Relaxed crystal structures

Nd2Ni4GeP3 (P4mm), relaxed in r2SCAN:
{"group": "P4mm", "cell": {"a": 3.974, "c": 9.635}, "sites": [["Nd", "1a", 0, 0, 0], ["Nd", "1b", 0.5, 0.5, 0.49], ["Ni", "2c", 0.5, 0, 0.2427], ["Ni", "2c", 0.5, 0, 0.7565], ["Ge", "1a", 0, 0, 0.6246], ["P", "1a", 0, 0, 0.3628], ["P", "1b", 0.5, 0.5, 0.1264], ["P", "1b", 0.5, 0.5, 0.8663]]}

Nd2NiPd (Pnma), relaxed in r2SCAN:
{"group": "Pbnm", "cell": {"a": 7.738, "b": 10.684, "c": 4.461}, "sites": [["Nd", "4c", 0.1209, 0.3905, 0.25], ["Nd", "4c", 0.6297, 0.3841, 0.25], ["Ni", "4c", 0.1238, 0.6722, 0.25], ["Pd", "4c", 0.6241, 0.6689, 0.25]]}

Nd2Ni3IrP4 (P-4m2), relaxed in r2SCAN:
{"group": "P-4m2", "cell": {"a": 3.981, "c": 9.655}, "sites": [["Ir", "1a", 0, 0, 0], ["Ni", "1b", 0.5, 0.5, 0], ["Ni", "1c", 0.5, 0.5, 0.5], ["Ni", "1d", 0, 0, 0.5], ["Nd", "2g", 0, 0.5, 0.2579], ["P", "2g", 0, 0.5, 0.8721], ["P", "2g", 0, 0.5, 0.6177]]}

AcNi (Cmcm), relaxed in r2SCAN:
{"group": "Cmcm", "cell": {"a": 4.037, "b": 12.386, "c": 4.195}, "sites": [["Ac", "4c", 0, 0.1315, 0.25], ["Ni", "4c", 0, 0.4439, 0.25]]}

NiRuGe2 (P21), relaxed in r2SCAN:
{"group": "P2_1", "cell": {"a": 4.71, "b": 4.788, "c": 4.759, "beta": 90.1}, "sites": [["Ru", "2a", 0.1453, 0.132, 0.873], ["Ni", "2a", 0.3659, 0.8628, 0.3878], ["Ge", "2a", 0.8299, 0.8345, 0.5955], ["Ge", "2a", 0.6556, 0.1545, 0.0865]]}

NiIrGaGe (R3), relaxed in r2SCAN:
{"group": "R3", "cell": {"a": 6.739, "c": 16.596}, "sites": [["Ni", "3a", 0, 0, 0.07], ["Ir", "3a", 0, 0, 0.5803], ["Ir", "9b", 0.9219, 0.3365, 0.1534], ["Ni", "9b", 0.9275, 0.3663, 0.6511], ["Ga", "3a", 0, 0, 0.4241], ["Ge", "3a", 0, 0, 0.9328], ["Ga", "9b", 0.3986, 0.2971, 0.034], ["Ge", "9b", 0.3905, 0.2829, 0.5402]]}

NiRhGaGe (R3), relaxed in r2SCAN:
{"group": "R3", "cell": {"a": 6.722, "c": 16.384}, "sites": [["Ni", "3a", 0, 0, 0.07], ["Rh", "3a", 0, 0, 0.5756], ["Rh", "9b", 0.9246, 0.3414, 0.1498], ["Ni", "9b", 0.9277, 0.3607, 0.6465], ["Ga", "3a", 0, 0, 0.42], ["Ge", "3a", 0, 0, 0.9293], ["Ga", "9b", 0.3968, 0.2951, 0.0305], ["Ge", "9b", 0.3897, 0.2844, 0.5339]]}

Ni3RhGa3Ge (R3), relaxed in r2SCAN:
{"group": "R3", "cell": {"a": 6.628, "c": 8.071}, "sites": [["Rh", "3a", 0, 0, 0.14], ["Ni", "9b", 0.0769, 0.6425, 0.2932], ["Ge", "3a", 0, 0, 0.8406], ["Ga", "9b", 0.5966, 0.7075, 0.0573]]}

Ni3RhGa3Ge (R3), relaxed in PBEsol:
{"group": "R3", "cell": {"a": 6.608, "c": 8.052}, "sites": [["Rh", "3a", 0, 0, 0.14], ["Ni", "9b", 0.076, 0.6418, 0.292], ["Ge", "3a", 0, 0, 0.8402], ["Ga", "9b", 0.5969, 0.7073, 0.0564]]}
